Relaxed structures from a DFT study of the aqueous cleavage of the Si-O bond of Si(OSiH3)(CH3)2-OSiH3 (a cluster model of a low-k organosilicate) by F⁻; 3 further explicit waters

They can include metastable forms and fragments. Learned potentials proposed many of the starting structures.

The reactants' complex (2 C, 1 F, 18 H, 5 O and 3 Si atoms, charge -1, singlet), relaxed in B3LYP-D4 in a continuum of water:
29
pbc="F F F"
C 1.944 1.77 -1.473
Si 0.478 1.16 -0.52
C -0.73 2.47 -0.044
O -0.323 0.013 -1.414
Si -0.059 -1.245 -2.451
O 1.005 0.405 0.864
Si 2.216 -0.631 1.31
F -2.531 -1.353 1.941
O -0.667 -3.061 1.366
O -3.071 -0.422 -0.429
O -1.014 0.489 2.989
H 2.637 0.947 -1.713
H 1.625 2.236 -2.42
H 2.495 2.523 -0.886
H -1.59 2.045 0.496
H -1.105 2.985 -0.944
H -0.247 3.218 0.605
H -0.087 -2.519 -1.692
H -1.139 -1.248 -3.463
H 1.259 -1.095 -3.112
H 1.903 -1.145 2.66
H 2.306 -1.749 0.339
H 3.509 0.094 1.335
H -1.389 -2.402 1.57
H -0.427 -2.89 0.444
H -2.879 -0.776 0.483
H -2.196 -0.174 -0.777
H -1.614 -0.21 2.611
H -0.307 0.568 2.325

The products' complex (2 C, 1 F, 18 H, 5 O and 3 Si atoms, charge -1, singlet), relaxed in B3LYP-D4 in a continuum of water:
29
pbc="F F F"
C 1.165 -1.607 -1.463
Si 0.836 0.119 -2.024
C 1.918 1.423 -1.304
O -0.745 0.529 -1.809
Si -2.28 0.101 -2.255
O -0.317 -0.163 1.969
Si -1.222 -1.47 1.709
F 1.059 0.138 -3.648
O -0.953 2.098 0.728
O -0.418 1.047 4.329
O 2.32 -0.344 1.98
H 2.186 -1.913 -1.742
H 0.451 -2.315 -1.913
H 1.077 -1.674 -0.368
H 1.662 2.415 -1.708
H 1.807 1.452 -0.209
H 2.975 1.211 -1.536
H -2.378 -1.369 -2.413
H -2.609 0.756 -3.544
H -3.21 0.571 -1.206
H -1.942 -1.431 0.399
H -2.28 -1.658 2.753
H -0.421 -2.734 1.698
H -0.907 1.843 -0.207
H -0.719 1.249 1.205
H -0.39 0.591 3.436
H -0.567 1.981 4.123
H 1.318 -0.289 1.944
H 2.585 -0.558 1.075

A reactant or product on its own (2 C, 12 H, 2 O and 3 Si atoms, singlet), relaxed in B3LYP-D4 in a continuum of water:
19
pbc="F F F"
C -1.572 1.628 0.412
Si -0.654 0.031 0.231
C -1.641 -1.465 0.69
O -0.152 -0.156 -1.334
Si 0.835 0.438 -2.504
O 0.704 0.12 1.17
Si 2.152 -0.59 1.481
H -1.893 1.777 1.455
H -0.937 2.481 0.121
H -2.47 1.632 -0.228
H -1.97 -1.404 1.74
H -1.042 -2.383 0.568
H -2.537 -1.551 0.054
H 1.869 1.322 -1.912
H 0.035 1.211 -3.486
H 1.493 -0.697 -3.194
H 2.874 -0.858 0.212
H 1.954 -1.871 2.204
H 2.95 0.334 2.321
